Relaxed point defects in Sc6CoCu5 (Immm)

Each is one defect in a periodic cell, named by the atoms that it adds and removes. Nearby atoms may have rearranged, and its site needn't be the most stable one. Unless it was free, the lattice is the bulk crystal's, which may come from another functional.

One Sc vacancy (Co6Cu30Sc35, net moment 0.2 μB), relaxed in r2SCAN:
71
Lattice="0 12.9308 0.0037 -6.8258 9.6962 -6.8304 -6.8258 -9.6962 6.8304" pbc="T T T"
Sc -6.826 14.59 -6.827
Sc -6.826 17.768 -6.789
Sc -6.826 21.111 -6.728
Cu -6.826 13.025 -4.614
Cu -6.826 6.453 -4.476
Sc -8.886 11.214 -4.458
Sc -4.765 11.214 -4.458
Cu -6.826 16.139 -4.511
Cu -9.024 6.553 -2.256
Cu -4.627 6.553 -2.256
Sc -11.384 8.038 -2.255
Sc -2.268 8.038 -2.255
Sc -6.826 8.307 -2.334
Cu -9.149 12.944 -2.285
Cu -4.502 12.944 -2.285
Cu -9.013 16.111 -2.251
Cu -4.639 16.111 -2.251
Sc -11.344 4.861 -2.225
Sc -6.826 4.906 -2.23
Sc -2.307 4.861 -2.225
Cu -9.225 9.642 -2.236
Cu -4.426 9.642 -2.236
Sc -11.415 11.335 -2.231
Sc -2.236 11.335 -2.231
Sc -6.826 14.365 -2.227
Sc -11.364 14.527 -2.241
Sc -2.287 14.527 -2.241
Cu -6.826 11.441 -2.1
Cu -6.826 3.185 -0.099
Sc -9 11.363 -0.084
Sc -4.651 11.363 -0.084
Sc -9.14 1.588 0.044
Sc -4.511 1.588 0.044
Sc -9.086 4.884 0.004
Sc -4.565 4.884 0.004
Co -11.375 6.477 0
Co -6.826 6.524 -0.037
Co -2.276 6.477 0
Sc -9.1 8.034 0.007
Sc -4.551 8.034 0.007
Cu -11.308 9.704 -0.048
Cu -6.826 9.708 0.031
Cu -2.343 9.704 -0.048
Co -11.346 12.936 -0.006
Co -2.306 12.936 -0.006
Co -6.826 0.046 0.084
Cu -11.387 3.19 0.093
Cu -2.264 3.19 0.093
Sc -11.328 -1.622 2.186
Sc -2.323 -1.622 2.186
Cu -9.172 0.05 2.244
Cu -4.479 0.05 2.244
Sc -6.826 1.628 2.24
Sc -6.826 4.844 2.235
Sc -11.364 4.893 2.237
Sc -2.287 4.893 2.237
Sc -6.826 8.091 2.249
Cu -9.082 9.709 2.226
Cu -4.569 9.709 2.226
Sc -6.826 -1.533 2.271
Cu -9.258 3.153 2.3
Cu -4.394 3.153 2.3
Cu -9.066 6.487 2.254
Cu -4.586 6.487 2.254
Sc -11.368 8.074 2.259
Sc -2.284 8.074 2.259
Cu -6.826 6.476 4.542
Cu -6.826 -3.257 4.607
Cu -6.826 0.03 4.645
Cu -6.826 3.241 4.634
Sc -6.826 -8.127 6.808

One Co vacancy (Co5Cu30Sc36, net moment 0.3 μB), relaxed in r2SCAN:
71
Lattice="0 12.9308 0.0037 -6.8258 9.6962 -6.8304 -6.8258 -9.6962 6.8304" pbc="T T T"
Sc -6.826 14.586 -6.826
Sc -6.826 21.05 -6.824
Cu -6.826 9.711 -4.564
Cu -6.826 16.156 -4.565
Cu -6.826 19.385 -4.565
Cu -6.826 12.934 -4.546
Cu -9.1 3.225 -2.256
Cu -4.552 3.225 -2.256
Sc -6.826 4.873 -2.253
Cu -9.131 9.71 -2.288
Cu -4.521 9.71 -2.288
Cu -9.157 12.929 -2.306
Cu -4.494 12.929 -2.306
Sc -6.826 14.526 -2.251
Sc -11.376 4.869 -2.243
Sc -2.275 4.869 -2.243
Cu -9.1 6.46 -2.248
Cu -4.552 6.46 -2.248
Sc -11.383 8.051 -2.245
Sc -6.826 8.062 -2.247
Sc -2.269 8.051 -2.245
Sc -11.391 11.333 -2.236
Sc -6.826 11.325 -2.247
Sc -2.261 11.333 -2.236
Sc -11.384 14.53 -2.239
Sc -2.268 14.53 -2.239
Co -11.347 0 0
Co -2.305 0 0
Sc -9.11 1.577 0.002
Sc -4.541 1.577 0.002
Cu -11.354 3.224 0
Cu -2.297 3.224 0
Cu -6.826 3.311 -0.012
Sc -9.105 4.888 0.007
Sc -4.547 4.888 0.007
Co -11.377 6.465 0.002
Co -6.826 6.465 0.002
Co -2.274 6.465 0.002
Sc -9.105 8.043 -0.003
Sc -4.547 8.043 -0.003
Cu -6.826 9.62 0.016
Cu -11.354 9.707 0.004
Cu -2.297 9.707 0.004
Sc -9.11 11.354 0.001
Sc -4.541 11.354 0.001
Sc -11.384 -1.599 2.242
Sc -2.268 -1.599 2.242
Sc -11.391 1.598 2.24
Sc -2.261 1.598 2.24
Sc -11.383 4.88 2.249
Sc -2.269 4.88 2.249
Sc -11.376 8.062 2.246
Sc -2.275 8.062 2.246
Sc -6.826 -1.595 2.255
Cu -9.157 0.002 2.31
Cu -4.494 0.002 2.31
Sc -6.826 1.606 2.25
Cu -9.131 3.221 2.292
Cu -4.521 3.221 2.292
Sc -6.826 4.869 2.251
Cu -9.1 6.471 2.252
Cu -4.552 6.471 2.252
Sc -6.826 8.058 2.256
Cu -9.1 9.705 2.26
Cu -4.552 9.705 2.26
Cu -6.826 -0.003 4.549
Cu -6.826 -6.454 4.569
Cu -6.826 -3.225 4.568
Cu -6.826 3.22 4.567
Sc -6.826 -8.119 6.828
Sc -6.826 -1.655 6.83

One Cu vacancy (Co6Cu29Sc36, net moment 0.1 μB), relaxed in r2SCAN:
71
Lattice="0 12.9308 0.0037 -6.8258 9.6962 -6.8304 -6.8258 -9.6962 6.8304" pbc="T T T"
Sc -6.825 14.583 -6.825
Cu -6.863 9.699 -4.625
Cu -6.828 12.914 -4.565
Cu -6.82 16.169 -4.576
Cu -6.848 19.402 -4.59
Cu -9.107 3.237 -2.26
Cu -4.551 3.234 -2.265
Cu -9.071 9.703 -2.253
Cu -9.076 12.903 -2.251
Sc -11.376 4.875 -2.239
Sc -6.831 4.874 -2.244
Sc -2.27 4.874 -2.244
Cu -4.551 6.401 -2.225
Cu -9.079 6.479 -2.239
Sc -11.376 8.065 -2.244
Sc -6.802 8.069 -2.244
Sc -2.299 8.069 -2.244
Sc -11.376 11.327 -2.248
Sc -6.798 11.317 -2.239
Sc -2.303 11.317 -2.239
Cu -4.551 12.99 -2.236
Sc -11.376 14.516 -2.249
Sc -6.833 14.518 -2.243
Sc -2.268 14.518 -2.243
Co -11.376 -0.001 0.023
Sc -9.107 1.581 -0.008
Sc -4.551 1.576 0.004
Cu -11.376 3.217 0.015
Cu -6.83 3.233 0.003
Cu -2.271 3.233 0.003
Sc -9.102 4.887 0.005
Sc -4.551 4.889 0.015
Co -11.376 6.467 0.002
Co -6.817 6.479 -0.007
Co -2.284 6.479 -0.007
Sc -9.102 8.04 -0.004
Sc -4.551 8.063 -0.02
Cu -11.376 9.716 0.031
Cu -6.886 9.698 0.047
Cu -2.215 9.698 0.047
Sc -4.551 11.334 -0.015
Sc -9.106 11.354 -0.003
Co -6.825 12.918 0.006
Co -2.276 12.918 0.006
Cu -9.064 0.003 2.206
Cu -4.551 -0.016 2.208
Sc -11.376 4.869 2.248
Cu -4.551 6.489 2.226
Sc -6.819 8.06 2.25
Sc -2.282 8.06 2.25
Cu -9.078 9.705 2.24
Sc -11.376 -1.581 2.27
Sc -6.819 -1.59 2.256
Sc -2.282 -1.59 2.256
Sc -11.376 1.582 2.261
Sc -6.825 1.597 2.251
Sc -2.276 1.597 2.251
Cu -9.099 3.218 2.266
Cu -4.551 3.233 2.27
Sc -6.825 4.875 2.251
Sc -2.276 4.875 2.251
Cu -9.107 6.473 2.255
Sc -11.376 8.074 2.251
Cu -4.551 9.694 2.251
Cu -6.82 -6.459 4.57
Cu -6.848 -3.217 4.591
Cu -6.856 0.007 4.577
Cu -6.851 3.207 4.58
Sc -6.82 -8.115 6.822
Sc -6.824 -1.656 6.826
Sc -6.821 1.658 6.827
